Relaxed point defects in Sr3Al3TaSi2O14 (P321)

Each is one defect in a periodic cell, named by the atoms that it adds and removes. Nearby atoms may have rearranged, and its site needn't be the most stable one. Unless it was free, the lattice is the bulk crystal's, which may come from another functional.

Ta in place of one O atom (Al9O41Si6Sr9Ta4, charge +6, atomic moments summing to 0.7 μB), loosely relaxed in r2SCAN:
69
Lattice="8.2345 0 -5.0062 -4.1173 7.1313 -5.0062 4.1173 7.1313 5.0062" pbc="T T T"
Al 2.312 6.837 -7.772
Al 5.137 5.374 -7.577
Al 5.653 8.227 -7.232
O 4.476 3.978 -6.764
O 5.625 6.649 -6.409
O 4.169 8.737 -6.391
O 2.829 6.377 -6.158
Sr 6.425 3.218 -5.503
Sr 2.315 4.124 -5.103
Sr -0.445 7.101 -5.085
Sr 6.402 11.181 -5.016
Ta 4.137 7.058 -4.914
Sr 7.796 7.247 -4.912
Sr 2.215 10.237 -4.408
O 3.95 2.452 -3.977
O 4.253 5.445 -3.957
O 5.571 7.983 -3.981
O 8.274 9.676 -4.001
O -2.641 8.095 -3.943
O 0.028 9.293 -3.891
O 6.936 1.169 -3.778
O 2.911 7.938 -3.755
O 7.942 13.075 -3.62
O 5.166 12.991 -3.456
O 6.958 4.243 -3.43
O 0.603 3.393 -3.329
O 0.993 5.971 -3.306
O 4.525 10.465 -3.257
O 2.701 12.387 -3.299
O -1.492 4.941 -3.203
O 8.697 6.135 -2.773
Si 4.156 11.957 -2.67
Si 0.07 4.797 -2.633
Al 5.157 8.961 -2.56
Al 1.146 1.942 -2.521
Al 2.102 7.048 -2.472
Al 1.121 12.468 -2.522
Si 4.114 2.32 -2.41
Si 8.16 9.658 -2.408
Ta 6.926 2.559 -2.298
Al 4.688 5.316 -2.275
Al 10.027 7.205 -2.312
Si 0.16 9.4 -2.299
Si 7.482 5.24 -2.243
O 5.278 1.201 -1.969
O 0.818 10.839 -1.874
O 4.939 3.624 -1.769
O 6.693 9.327 -1.774
O 6.184 6.1 -1.705
O 9.181 8.583 -1.673
O 2.699 2.098 -1.647
O 1.127 8.247 -1.615
O -1.32 9.245 -1.612
O 3.258 6.03 -1.442
O -0.042 1.675 -1.265
O 7.888 4.098 -1.161
O 4.148 8.477 -1.167
O 10.964 6.397 -1.093
O 4.171 11.965 -1.076
O 1.381 13.467 -1.093
O 0.183 4.805 -1.029
Ta 0.082 0.151 -0.114
Sr 2.456 10.252 -0.013
Sr 7.619 7.381 0.104
Sr 2.263 3.76 0.236
Ta 3.953 7.141 0.205
O 4.148 5.406 1.064
O 2.463 7.736 1.119
O 5.39 7.803 1.266

Ta in place of one O atom (Al9O41Si6Sr9Ta4, charge -2, atomic moments summing to 0.7 μB), loosely relaxed in r2SCAN:
69
Lattice="8.2345 0 -5.0062 -4.1173 7.1313 -5.0062 4.1173 7.1313 5.0062" pbc="T T T"
Al 2.43 6.789 -7.685
Al 5.142 5.345 -7.498
Al 5.437 8.403 -7.308
O 4.698 3.809 -6.71
O 6.883 9.185 -6.634
O 5.555 6.68 -6.426
O 2.767 6.147 -6.085
Ta 3.86 7.633 -5.267
Sr 6.5 3.102 -5.112
Sr -0.379 7.155 -5.108
Sr 7.606 7.066 -4.958
Sr 6.239 11.042 -5.028
Sr 2.386 4.177 -4.914
Sr 1.982 10.501 -4.573
O 6.799 0.868 -4.043
O 4.084 2.513 -4.043
O 5.456 8.115 -3.997
O 8.269 9.613 -3.967
O -2.548 7.794 -3.945
O 2.578 8.171 -3.867
O -0.116 9.382 -3.93
O 7.922 12.885 -3.6
O 9.146 5.704 -3.55
O 3.721 5.868 -3.454
O 8.726 3.216 -3.288
O 0.486 3.316 -3.341
O -1.589 4.91 -3.347
O 6.673 5.084 -3.346
O 0.911 5.879 -3.335
O 4.503 10.518 -3.204
O 5.126 13.019 -3.247
O 2.63 12.371 -3.128
Si -0.077 4.739 -2.719
Al 2.257 6.902 -2.644
Al 1.079 1.862 -2.544
Si 8.149 4.659 -2.482
Al 5.123 5.403 -2.498
Al 5.108 8.981 -2.524
Si 4.099 11.955 -2.543
Si 4.146 2.441 -2.443
Al 10.001 6.783 -2.398
Si 8.226 9.531 -2.369
Al 0.922 12.478 -2.362
Si 0.114 9.334 -2.341
Ta 7.171 2.204 -2.081
O 5.159 1.257 -1.925
O 2.657 2.186 -1.795
O 4.714 3.808 -1.766
O 9.113 8.284 -1.766
O 6.698 9.385 -1.771
O 0.771 10.761 -1.818
O 1.024 8.123 -1.743
O 0.046 1.649 -1.151
O 8.849 5.603 -1.239
O 4.038 8.587 -1.174
O -0.117 4.716 -1.127
O 2.706 6.16 -1.065
O 5.565 6.38 -1.108
O 4.162 11.878 -0.951
O 1.546 13.405 -0.993
Ta 0.112 0.061 -0.066
Sr 2.385 10.031 0.006
Sr 2.205 3.995 0.105
Ta 4.025 6.998 0.061
Sr 7.607 7.226 0.121
O 4.175 5.32 1.097
O 2.71 7.756 1.295
O 5.454 7.788 1.266
O 3.208 6.134 3.554

Ta in place of one O atom (Al9O41Si6Sr9Ta4, charge -4, atomic moments summing to 2 μB), loosely relaxed in r2SCAN:
69
Lattice="8.2345 0 -5.0062 -4.1173 7.1313 -5.0062 4.1173 7.1313 5.0062" pbc="T T T"
Al 5.189 5.505 -7.634
Al 1.906 7.224 -7.522
Al 4.995 8.876 -7.507
O 4.908 3.778 -6.921
O 6.615 9.147 -6.751
O 2.689 6.293 -6.262
O 3.822 8.615 -6.242
O 5.504 6.253 -6.058
Sr 2.311 4.175 -5.096
Sr 6.569 3.081 -5.011
Sr -0.734 7.097 -5.001
Sr 2.051 9.921 -4.956
Sr 6.694 10.844 -4.966
Sr 7.694 6.971 -4.904
Ta 4.125 7.079 -4.946
O 4.178 2.703 -3.97
O 5.565 8.055 -4.005
O 8.398 9.32 -4.012
O -0.249 9.395 -4.021
O 6.802 0.843 -3.867
O 8.12 12.489 -3.936
O 3.674 5.675 -3.816
O 2.843 8.099 -3.709
O -2.862 7.456 -3.493
O 8.747 3.201 -3.447
O 6.781 4.978 -3.429
O -1.469 5.093 -3.366
O 9.302 5.765 -3.42
O 0.957 5.926 -3.403
O 0.488 3.368 -3.344
O 4.733 13.204 -3.152
O 4.943 10.579 -3.079
O 2.586 11.762 -3.139
Si -0.003 4.794 -2.727
Si 8.283 4.635 -2.561
Al 2.062 7.037 -2.582
Al 1.027 1.917 -2.488
Si 4.081 11.832 -2.462
Si 4.125 2.659 -2.371
Al 5.287 8.772 -2.399
Si -0.147 9.346 -2.42
Si 8.46 9.459 -2.418
O 0.788 8.138 -1.865
O 4.942 1.336 -1.773
O 2.596 2.446 -1.814
Al 6.022 5.317 -1.796
Al 9.784 6.447 -1.773
O 6.923 9.341 -1.785
O 0.458 10.747 -1.822
O 9.337 8.288 -1.688
O 4.723 3.979 -1.649
O 5.45 7 -1.522
O 1.549 13.374 -1.183
O 0.09 1.579 -1.068
O 0.033 4.775 -1.135
O 2.692 6.386 -1.109
O 4.077 8.975 -1.111
O 4.111 11.934 -0.878
Ta 8.137 5.02 -0.189
Ta -0.059 14.124 -0.103
Sr 2.34 4.224 0.038
Ta 4.011 7.299 0.04
Sr 7.538 7.743 0.029
Sr 2.326 10.277 -0.039
O 4.305 5.517 0.879
O 2.844 8.204 1.099
O 5.522 7.913 1.269
Al 4.947 5.286 2.516
O 3.296 5.987 3.292

Ta in place of one Sr atom (Al9O42Si6Sr8Ta4, charge +3), loosely relaxed in r2SCAN:
69
Lattice="8.2345 0 -5.0062 -4.1173 7.1313 -5.0062 4.1173 7.1313 5.0062" pbc="T T T"
Al 2.388 6.89 -7.771
Al 5.139 8.956 -7.591
Al 5.139 5.333 -7.52
O 4.596 3.829 -6.689
O 0.925 8.221 -6.694
O 4.059 8.719 -6.204
O 5.466 6.333 -6.079
O 2.557 6.393 -6.002
Sr 6.559 3.039 -5.098
Ta -4.017 7.131 -5.055
Ta 0.882 7.128 -5.045
Ta 4.235 7.227 -4.969
Sr 6.395 11.285 -4.985
Sr 2.657 4 -4.863
Sr 7.69 7.048 -4.933
Sr 2.502 10.398 -4.88
O -0.038 8.607 -4.148
O 4.345 2.408 -3.964
O 2.481 7.932 -3.999
O 8.144 9.627 -3.981
O 7.004 0.983 -3.887
O 5.412 8.176 -3.838
O -2.729 7.659 -3.706
O 4.009 5.767 -3.62
O 0.538 3.403 -3.465
O 8.731 3.333 -3.353
O 0.935 5.975 -3.417
O 7.806 12.87 -3.45
O 5.116 13.146 -3.395
O -1.59 4.874 -3.294
O 6.737 5.036 -3.324
O 9.183 5.911 -3.272
O 2.649 12.418 -3.204
Si -0.055 4.766 -2.757
O 4.556 10.693 -2.752
Al 1.122 1.932 -2.657
Si 8.218 4.734 -2.661
Si 0.026 9.128 -2.566
Al 10.2 7.139 -2.482
O 0.951 10.458 -2.467
Al 1.042 12.213 -2.501
Si 4.106 12.238 -2.521
Si 4.232 2.39 -2.371
Al 5.224 5.277 -2.427
Si 8.169 9.57 -2.373
Al 2.335 7.236 -2.298
Al 5.094 9.057 -2.345
O -1.454 9.392 -1.957
O 2.669 2.373 -1.93
O 9.128 8.377 -1.801
O 0.865 8.055 -1.674
O 4.881 3.712 -1.646
O 6.694 9.302 -1.646
O 3.689 8.397 -1.485
O 0.195 1.494 -1.241
O 0.037 4.769 -1.161
O 8.227 4.697 -1.056
O 2.783 6.062 -1.089
O 5.556 6.388 -1.122
O 10.894 6.382 -1.072
O 4.131 12.738 -0.947
O 1.077 12.797 -0.873
Sr 2.233 4 -0.038
Sr 7.688 7.199 -0.047
Sr 2.202 10.105 -0.027
Ta 4.102 6.978 0.083
O 5.516 7.964 1.025
O 4.011 5.459 1.246
O 2.781 7.958 1.181

Ta in place of one Sr atom (Al9O42Si6Sr8Ta4, charge +2, atomic moments summing to 0.8 μB), loosely relaxed in r2SCAN:
69
Lattice="8.2345 0 -5.0062 -4.1173 7.1313 -5.0062 4.1173 7.1313 5.0062" pbc="T T T"
Al 2.31 6.976 -7.737
Al 5.172 8.98 -7.554
Al 5.128 5.35 -7.518
O 0.965 8.175 -6.847
O 4.586 3.837 -6.706
O 4.08 8.738 -6.185
O 5.454 6.344 -6.085
O 2.57 6.388 -6.01
Sr 6.536 3.062 -5.11
Ta 0.808 7.126 -5.038
Ta 4.18 7.208 -4.967
Sr 6.396 11.313 -4.971
Sr 2.594 4.047 -4.893
Sr 7.643 7.058 -4.925
Sr 2.487 10.358 -4.873
O 0.008 8.709 -4.113
O 4.299 2.441 -4.014
O 2.504 7.943 -3.964
O 8.144 9.639 -3.984
O 6.967 1.003 -3.922
O 5.418 8.105 -3.828
O -2.726 7.728 -3.721
O 4.022 5.716 -3.643
O 7.813 12.919 -3.455
O 0.526 3.404 -3.438
O 5.142 13.105 -3.435
O 8.76 3.344 -3.337
O -1.576 4.905 -3.266
O 6.738 5.015 -3.326
O 9.165 5.93 -3.269
O 0.989 5.965 -3.312
O 2.666 12.416 -3.213
O 4.544 10.642 -2.881
Al 1.124 1.928 -2.651
Si 8.22 4.738 -2.657
Si -0.041 4.78 -2.716
Si 4.135 12.191 -2.557
Al 10.193 7.146 -2.483
Si 0.057 9.161 -2.524
Al 1.066 12.242 -2.49
Si 4.24 2.353 -2.416
Al 5.22 5.249 -2.434
Al 5.079 9.03 -2.376
Si 8.155 9.578 -2.377
O 0.974 10.492 -2.361
Al 2.258 7.157 -2.327
O 2.684 2.323 -1.927
O -1.432 9.413 -1.917
O 9.112 8.381 -1.806
O 4.88 3.677 -1.669
O 6.674 9.316 -1.665
O 0.867 8.064 -1.633
O 3.704 8.396 -1.455
O 0.175 1.52 -1.242
O 0.03 4.743 -1.116
O 8.216 4.705 -1.054
O 2.788 6.042 -1.084
O 5.557 6.36 -1.124
O 10.901 6.383 -1.09
O 4.208 12.599 -0.975
O 1.105 12.87 -0.877
Ta 0.087 0.03 -0.03
Sr 2.264 3.957 -0.038
Sr 7.679 7.193 -0.036
Sr 2.237 10.116 -0.011
Ta 4.099 6.977 0.067
O 5.51 7.958 1.029
O 4.035 5.445 1.239
O 2.781 7.95 1.183

Ta in place of one Al atom (Al8O42Si6Sr9Ta4, charge +2), loosely relaxed in r2SCAN:
69
Lattice="8.2345 0 -5.0062 -4.1173 7.1313 -5.0062 4.1173 7.1313 5.0062" pbc="T T T"
Al 5.197 9.024 -7.586
Al 5.164 5.239 -7.533
Al 1.99 7.134 -7.518
O 0.927 8.337 -6.761
O 6.746 9.324 -6.757
O 4.622 3.765 -6.71
O 2.769 6.313 -6.157
O 5.511 6.319 -6.172
O 4.089 8.773 -6.246
Ta 4.176 7.228 -5.152
Sr -0.603 7.16 -5.054
Sr 2.341 10.334 -5.089
Sr 6.478 3.021 -5.019
Sr 2.393 4.092 -5.031
Sr 7.642 7.102 -4.997
Sr 6.468 11.227 -5.008
O 4.103 2.44 -3.987
O 2.742 8.185 -4.022
O 0.038 9.521 -3.961
O 5.53 7.846 -3.874
O -2.685 7.902 -3.863
O 8.204 9.483 -3.947
O 6.901 0.85 -3.826
O 8.17 12.677 -3.834
O 3.782 5.874 -3.524
O 0.607 3.373 -3.306
O 8.742 3.388 -3.319
O -1.495 4.935 -3.287
O 6.679 5.019 -3.333
O 0.938 5.959 -3.264
O 9.136 5.975 -3.306
O 4.699 10.452 -3.293
O 2.649 12.081 -3.261
O 5.065 13.046 -3.261
Si 8.187 4.796 -2.675
Si -0.012 4.727 -2.629
Si 4.144 11.845 -2.624
Al 1.078 1.869 -2.482
Al 5.159 5.351 -2.486
Ta 2.317 7.123 -2.508
Al 10.207 7.137 -2.494
Al 5.162 8.922 -2.542
Si 4.12 2.403 -2.389
Si 0.009 9.528 -2.371
Al 1.124 12.378 -2.422
Si 8.186 9.484 -2.347
O 4.672 3.815 -1.758
O 2.637 2.173 -1.714
O 0.944 8.29 -1.739
O 9.144 8.314 -1.703
O 6.68 9.253 -1.692
O 0.629 10.864 -1.661
O 3.8 8.38 -1.488
O -0.072 1.595 -1.198
O 11.017 6.276 -1.198
O 1.437 13.542 -1.173
O 8.195 4.793 -1.077
O 5.539 6.373 -1.116
O 0 4.745 -1.04
O 2.745 6.088 -0.977
O 4.148 11.792 -1.022
Sr 7.688 7.132 0.027
Sr 2.375 10.149 0.045
Sr 2.339 3.956 0.067
Ta 4.192 7.032 0.148
O 5.534 7.939 1.15
O 2.789 7.952 1.168
O 4.109 5.484 1.252
Ta 4.112 7.133 4.996

Ta in place of one Al atom (Al8O42Si6Sr9Ta4, charge +1, atomic moments summing to 0.8 μB), loosely relaxed in r2SCAN:
69
Lattice="8.2345 0 -5.0062 -4.1173 7.1313 -5.0062 4.1173 7.1313 5.0062" pbc="T T T"
Al 5.199 9.028 -7.575
Al 5.163 5.24 -7.525
Al 1.992 7.134 -7.527
O 0.917 8.326 -6.765
O 6.733 9.361 -6.75
O 4.623 3.769 -6.695
O 4.087 8.771 -6.251
O 2.785 6.3 -6.194
O 5.519 6.341 -6.189
Ta 4.164 7.216 -5.136
Sr 2.336 10.319 -5.09
Sr 6.484 3.026 -5.027
Sr 2.369 4.122 -4.997
Sr 7.665 7.103 -5.042
Sr -0.569 7.153 -5.002
Sr 6.48 11.227 -5.006
O 2.723 8.174 -4.082
O 4.099 2.42 -3.991
O -2.682 7.91 -3.858
O 5.528 7.852 -3.864
O 0.031 9.544 -3.948
O 8.2 9.49 -3.932
O 6.901 0.855 -3.831
O 8.168 12.68 -3.828
O 3.84 5.791 -3.624
O 0.573 3.334 -3.32
O 8.748 3.392 -3.322
O -1.52 4.898 -3.299
O 6.69 5.007 -3.336
O 0.907 5.91 -3.31
O 9.133 5.984 -3.298
O 4.712 10.458 -3.29
O 2.649 12.08 -3.27
O 5.062 13.052 -3.28
Si -0.019 4.717 -2.655
Si 8.193 4.797 -2.675
Si 4.145 11.851 -2.632
Al 1.067 1.853 -2.489
Al 5.159 5.342 -2.51
Ta 2.345 7.123 -2.51
Al 10.212 7.14 -2.485
Al 5.17 8.927 -2.523
Si 4.111 2.394 -2.393
Si 0.014 9.534 -2.351
Al 1.123 12.394 -2.43
Si 8.189 9.49 -2.333
O 4.677 3.804 -1.768
O 2.627 2.18 -1.72
O 0.918 8.333 -1.689
O 9.146 8.317 -1.692
O 6.689 9.258 -1.675
O 0.607 10.899 -1.655
O 3.861 8.463 -1.394
O -0.07 1.589 -1.189
O 11.018 6.279 -1.186
O 1.448 13.546 -1.166
O -0.02 4.714 -1.058
O 8.201 4.791 -1.076
O 5.528 6.361 -1.131
O 4.146 11.813 -1.033
O 2.719 6.099 -0.919
Ta 0.009 0.001 -0.005
Sr 7.668 7.131 0.021
Sr 2.364 10.124 0.014
Sr 2.349 3.963 0.066
Ta 4.173 7.045 0.127
O 5.543 7.903 1.168
O 2.805 7.966 1.204
O 4.109 5.493 1.253

Ta in place of one Si atom (Al9O42Si5Sr9Ta4, charge +1), loosely relaxed in r2SCAN:
69
Lattice="8.2345 0 -5.0062 -4.1173 7.1313 -5.0062 4.1173 7.1313 5.0062" pbc="T T T"
Al 5.145 5.321 -7.518
Al 1.951 7.145 -7.518
Al 5.256 8.675 -7.418
O 4.611 3.852 -6.672
O 0.911 8.333 -6.704
O 6.798 9.137 -6.652
O 5.468 6.657 -6.404
O 2.754 6.282 -6.223
O 3.983 8.799 -6.186
Sr 6.37 2.952 -5.046
Sr 2.312 4.087 -5.028
Sr -0.614 7.073 -5.028
Ta 4.042 7.171 -5.024
Sr 7.594 7.228 -5.045
Sr 2.242 10.153 -4.979
Sr 6.523 11.126 -4.981
Ta 8.202 14.176 -5.025
O 6.871 0.816 -3.851
O 4.06 2.381 -3.925
O 3.995 5.554 -3.922
O -2.723 7.8 -3.921
O 2.718 7.992 -3.856
O -0.007 9.442 -3.921
O 8.256 9.52 -3.925
O 8.148 12.613 -3.86
O 5.496 7.863 -3.849
O 9.047 3.178 -3.262
O 6.455 4.792 -3.264
O 9.144 6.226 -3.272
O 4.762 10.502 -3.257
O 2.591 11.982 -3.257
O 4.96 13.119 -3.259
O 0.605 3.364 -3.214
O -1.518 4.888 -3.211
O 0.865 5.964 -3.21
Si -0.016 4.738 -2.56
Ta 8.216 4.73 -2.622
Si 4.104 11.868 -2.63
Al 2.025 7.106 -2.506
Al 5.206 8.962 -2.51
Al 1.033 12.364 -2.509
Al 4.881 5.331 -2.413
Si 4.041 2.348 -2.329
Si 0.028 9.44 -2.325
Si 8.24 9.554 -2.329
O 2.558 2.062 -1.668
O 1.021 8.302 -1.662
O 9.236 8.435 -1.652
O 6.757 9.262 -1.695
O 0.52 10.871 -1.693
O 4.511 3.766 -1.645
O 3.021 6.158 -1.394
O 10.943 6.182 -1.19
O 5.62 6.373 -1.18
O 4.052 8.691 -1.221
O 1.378 13.496 -1.22
O 4.103 11.866 -1.025
O -0.014 4.736 -0.947
O 8.223 4.739 -0.806
Sr 2.456 4.024 -0.032
Ta 4.182 7.132 -0.015
Sr 7.662 7.205 0.028
Sr 2.376 10.181 -0.018
O 5.555 7.876 1.147
O 2.805 7.984 1.085
O 4.057 5.528 1.155
Al 5.136 8.922 2.498
Al 2.15 7.318 2.578
O 3.836 8.548 3.631

Si in place of one O atom (Al9O41Si7Sr9Ta3, charge +2), loosely relaxed in r2SCAN:
69
Lattice="8.2345 0 -5.0062 -4.1173 7.1313 -5.0062 4.1173 7.1313 5.0062" pbc="T T T"
Al 5.125 5.281 -7.572
Al 1.969 7.051 -7.58
Si 3.535 9.298 -7.298
Al 5.612 8.145 -7.219
O 0.766 8.16 -6.882
O 4.612 3.838 -6.695
O 6.869 9.167 -6.603
O 5.553 6.56 -6.356
O 2.804 6.371 -6.198
Sr 6.415 3.131 -5.073
Sr -0.518 7.087 -5.077
Sr 2.299 4.029 -5.028
Sr 6.447 11.241 -5.045
Ta 4.055 7.054 -4.889
Sr 7.757 7.157 -4.905
Sr 2.158 10.331 -4.855
O 4.078 2.434 -4.007
O 5.488 7.977 -3.97
O 8.262 9.592 -3.969
O -2.544 7.754 -3.896
O -0.002 9.434 -3.909
O 4.101 5.509 -3.846
O 2.753 7.96 -3.844
O 8.026 12.8 -3.763
O 7.072 1.058 -3.58
O 4.59 10.467 -3.36
O 5.123 13.006 -3.421
O 8.592 3.321 -3.256
O 0.528 3.374 -3.301
O -1.55 4.924 -3.311
O 6.707 5.116 -3.316
O 9.204 5.892 -3.261
O 0.88 5.971 -3.284
O 2.64 12.215 -3.288
Si 4.135 11.896 -2.705
Si -0.047 4.769 -2.646
Si 8.16 4.81 -2.61
Al 1.023 1.865 -2.516
Al 1.982 7.101 -2.471
Al 10.204 7.145 -2.479
Al 5.141 8.996 -2.55
Al 1.058 12.432 -2.531
Si 4.065 2.35 -2.406
Al 5.176 5.235 -2.427
Si 8.21 9.554 -2.375
Si 0.078 9.476 -2.315
O 6.699 9.323 -1.775
O 2.574 2.177 -1.737
O 4.621 3.733 -1.7
O 9.131 8.353 -1.728
O 0.608 10.911 -1.732
O 1.046 8.333 -1.65
O 2.795 6.188 -1.225
O 5.527 6.361 -1.152
O 4.04 8.663 -1.229
O 1.41 13.505 -1.185
O -0.073 1.636 -1.143
O 10.992 6.371 -1.112
O 4.197 11.9 -1.108
O -0.065 4.786 -1.046
O 8.205 4.818 -1.018
Ta 0.096 0.021 -0.06
Ta 4.08 7.096 -0.006
Sr 7.582 7.16 0.011
Sr 2.399 10.149 -0.019
Sr 2.3 4.001 0.05
O 4.04 5.486 1.163
O 2.725 7.944 1.162
O 5.464 7.86 1.194

Si in place of one O atom (Al9O41Si7Sr9Ta3, charge +4), loosely relaxed in r2SCAN:
69
Lattice="8.2345 0 -5.0062 -4.1173 7.1313 -5.0062 4.1173 7.1313 5.0062" pbc="T T T"
Al 5.094 9.12 -7.651
Al 5.291 5.218 -7.475
Al 1.986 7.063 -7.522
O 4.681 3.768 -6.683
O 0.865 8.168 -6.719
O 2.874 6.281 -6.163
O 5.681 6.347 -6.154
O 4.206 8.751 -6.16
Ta 4.219 7.155 -5.203
Sr 8.032 7.184 -5.09
Sr 6.385 2.965 -4.962
Sr 2.315 3.989 -5.048
Sr -0.658 7.069 -4.997
Sr 2.379 10.208 -5.012
Sr 6.521 11.179 -4.997
Ta 8.217 14.194 -4.991
O -2.769 8.174 -4.064
O 0.142 9.429 -4.055
O 8.274 9.526 -3.965
O 4.018 2.349 -3.869
O 8.302 12.697 -3.783
O 6.946 0.857 -3.731
O 4.7 5.431 -3.671
O 5.829 7.67 -3.685
O 3.132 7.85 -3.744
O 4.613 10.389 -3.41
O 0.649 3.335 -3.263
O 8.449 3.498 -3.277
O -1.402 4.965 -3.28
O 1.028 5.925 -3.333
O 2.681 12.154 -3.337
O 5.17 12.944 -3.315
O 9.358 5.986 -3.227
Si 6.105 6.169 -3.01
Si 4.153 11.815 -2.697
Si 0.095 4.74 -2.629
Si 8.256 4.982 -2.595
Al 2.021 7.172 -2.582
Al 1.108 12.43 -2.576
Al 0.977 1.795 -2.452
Al 5.143 8.965 -2.542
Si 0.037 9.544 -2.472
Si 8.211 9.516 -2.363
Si 3.989 2.209 -2.276
Al 10.359 7.286 -2.307
Al 4.165 5.197 -1.983
O -1.526 9.469 -1.953
O 0.985 8.353 -1.795
O 6.685 9.347 -1.762
O 0.619 10.92 -1.805
O 9.077 8.312 -1.661
O 2.508 1.981 -1.614
O 4.47 3.602 -1.53
O 2.859 6.13 -1.351
O 5.543 6.247 -1.44
O 4.041 8.611 -1.23
O 1.361 13.534 -1.231
O 4.172 11.773 -1.098
O 0.108 4.757 -1.025
O 8.14 4.857 -1.018
O 10.928 6.206 -1.038
Sr 2.345 10.29 -0.049
Sr 7.7 7.112 0.117
Ta 4.046 7.24 0.126
Sr 2.27 3.884 0.195
O 4.134 5.515 1.029
O 2.647 7.973 1.095
O 5.479 7.87 1.164
O 3.689 8.506 3.544

Si in place of one O atom (Al9O41Si7Sr9Ta3, charge +6), loosely relaxed in r2SCAN:
69
Lattice="8.2345 0 -5.0062 -4.1173 7.1313 -5.0062 4.1173 7.1313 5.0062" pbc="T T T"
Al 2.007 7.04 -7.599
Al 5.292 5.246 -7.464
Al 5.361 9.215 -7.453
O 0.857 8.112 -6.809
O 4.64 3.848 -6.637
O 2.907 6.299 -6.233
O 5.707 6.403 -6.186
O 4.179 8.793 -6.222
Ta 4.223 7.203 -5.265
Sr 7.951 7.305 -5.234
Sr 2.285 4.021 -5.027
Sr -0.528 6.988 -5.022
Sr 6.296 3.154 -4.868
Sr 2.38 10.202 -4.932
Sr 6.611 11.195 -4.911
Ta -3.937 7.25 -4.819
O 6.825 0.815 -3.956
O 0.075 9.357 -4.008
O 3.959 2.403 -3.875
O -2.663 8.238 -3.918
O 8.312 9.608 -3.921
O 3.111 7.758 -3.805
O 8.279 12.818 -3.76
O 4.984 5.396 -3.654
O 5.796 7.792 -3.711
O 4.58 10.397 -3.401
O 5.23 12.904 -3.38
O -1.423 4.966 -3.286
O 1.015 5.87 -3.285
O 2.699 12.243 -3.296
O 0.562 3.272 -3.244
O 9.006 3.66 -3.079
O 7.68 5.956 -3.15
Si 6.141 6.39 -2.976
Si 4.171 11.843 -2.715
Si 0.054 4.698 -2.597
Al 2.077 7.092 -2.587
Al 5.149 9.033 -2.508
Si 0.143 9.495 -2.427
Si 3.979 2.175 -2.296
Al 10.456 7.571 -2.282
Si 8.209 9.585 -2.323
Si 8.75 5.025 -2.214
Al 4.349 5.129 -1.999
O 10.16 5.855 -2.041
O 1.179 8.367 -1.793
O 0.651 10.922 -1.827
O -1.312 9.245 -1.671
O 6.689 9.376 -1.734
O 2.495 1.905 -1.619
O 9.103 8.407 -1.617
O 4.511 3.526 -1.514
O 2.981 6.034 -1.436
O 5.641 6.284 -1.423
O 4.054 8.573 -1.235
O 1.178 13.503 -1.209
O 4.208 11.815 -1.11
O 0.07 4.696 -0.993
O 8.115 4.745 -0.806
Sr 2.396 10.266 -0.073
Sr 2.375 3.843 0.067
Sr 7.673 7.137 0.139
Ta 4.01 7.176 0.078
O 4.181 5.437 0.928
O 2.513 7.833 1.002
O 5.413 7.793 1.17
Al 5.211 5.297 2.384
Al 5.099 8.877 2.513
O 3.659 8.34 3.519

Si in place of one O atom (Al9O41Si7Sr9Ta3, charge -2), loosely relaxed in r2SCAN:
69
Lattice="8.2345 0 -5.0062 -4.1173 7.1313 -5.0062 4.1173 7.1313 5.0062" pbc="T T T"
Al 5.374 9.079 -7.64
Al 5.145 5.295 -7.478
Al 2.025 7.155 -7.475
O 4.73 3.755 -6.711
Si 3.3 9.157 -6.733
O 6.86 9.238 -6.667
O 5.418 6.412 -6.181
O 2.619 6.171 -6.083
Ta 3.934 7.399 -5.204
Sr 7.526 7.125 -5.069
Sr -0.575 7.038 -4.978
Sr 6.352 11.206 -4.989
Ta 8.206 14.218 -5.028
Sr 6.477 2.975 -4.946
Sr 2.362 4.119 -4.931
Sr 2.057 10.442 -4.623
O 6.601 0.59 -4.159
O 4.116 2.539 -4.016
O -2.722 7.945 -3.968
O 5.469 7.967 -3.96
O -0.115 9.375 -3.97
O 8.321 9.502 -3.97
O 2.69 8.109 -3.818
O 8.151 12.665 -3.804
O 3.756 5.757 -3.47
O 0.386 3.296 -3.364
O 9.05 6.147 -3.363
O 9.234 3.642 -3.252
O -1.528 5.032 -3.293
O 6.74 4.952 -3.303
O 0.971 5.819 -3.294
O 4.542 10.462 -3.261
O 2.699 12.326 -3.191
O 5.214 12.92 -3.243
Si -0.049 4.714 -2.658
Si 8.28 4.862 -2.647
Al 2.238 6.904 -2.618
Al 5.156 8.955 -2.564
Si 4.153 11.894 -2.573
Al 5.149 5.276 -2.499
Al 10.236 7.134 -2.514
Si 4.024 2.387 -2.42
Si 0.101 9.347 -2.377
Si 8.262 9.5 -2.369
Al 1.054 12.439 -2.444
O 4.615 0.928 -1.983
O 0.819 10.751 -1.883
O 2.485 2.366 -1.846
O 0.978 8.112 -1.79
O 6.732 9.344 -1.801
O 4.647 3.73 -1.684
O 9.188 8.321 -1.684
O -0.115 1.547 -1.203
O 5.599 6.351 -1.17
O 4.116 8.658 -1.182
O -0.044 4.677 -1.063
O 8.351 5.039 -1.053
O 1.451 13.453 -1.099
O 2.769 6.28 -1.044
O 4.12 11.82 -0.978
Sr 2.413 4.106 -0.096
Ta 4.194 7.083 -0.001
Sr 2.412 10.103 0.009
Sr 7.759 7.153 0.162
O 4.214 5.411 1.095
O 5.58 7.844 1.211
O 2.907 7.969 1.246
Al 5.071 8.963 2.455
O 2.967 6.119 3.581
